Relaxed crystal structures

TlAuTe (P4/nmm), relaxed in r2SCAN:
{"group": "P4/nmm", "origin": 2, "cell": {"a": 4.677, "c": 8.102}, "sites": [["Au", "2a", 0.75, 0.25, 0], ["Te", "2c", 0.25, 0.25, 0.2107], ["Tl", "2c", 0.25, 0.25, 0.6808]]}

AgInTe (P4/nmm), relaxed in r2SCAN:
{"group": "P4/nmm", "origin": 2, "cell": {"a": 4.311, "c": 9.34}, "sites": [["Ag", "2a", 0.75, 0.25, 0], ["Te", "2c", 0.25, 0.25, 0.2117], ["In", "2c", 0.25, 0.25, 0.6478]]}

Tl2AgCuTe2 (P4/nmm), relaxed in r2SCAN:
{"group": "P4/nmm", "origin": 2, "cell": {"a": 4.527, "c": 16.526}, "sites": [["Cu", "2a", 0.75, 0.25, 0], ["Ag", "2b", 0.75, 0.25, 0.5], ["Te", "2c", 0.25, 0.25, 0.0892], ["Te", "2c", 0.25, 0.25, 0.6108], ["Tl", "2c", 0.25, 0.25, 0.32], ["Tl", "2c", 0.25, 0.25, 0.8403]]}

Tl2AgCuTe2 (P-4m2), relaxed in r2SCAN:
{"group": "P-4m2", "cell": {"a": 4.59, "c": 8.097}, "sites": [["Cu", "1a", 0, 0, 0], ["Ag", "1b", 0.5, 0.5, 0], ["Te", "2g", 0, 0.5, 0.2011], ["Tl", "2g", 0, 0.5, 0.6656]]}
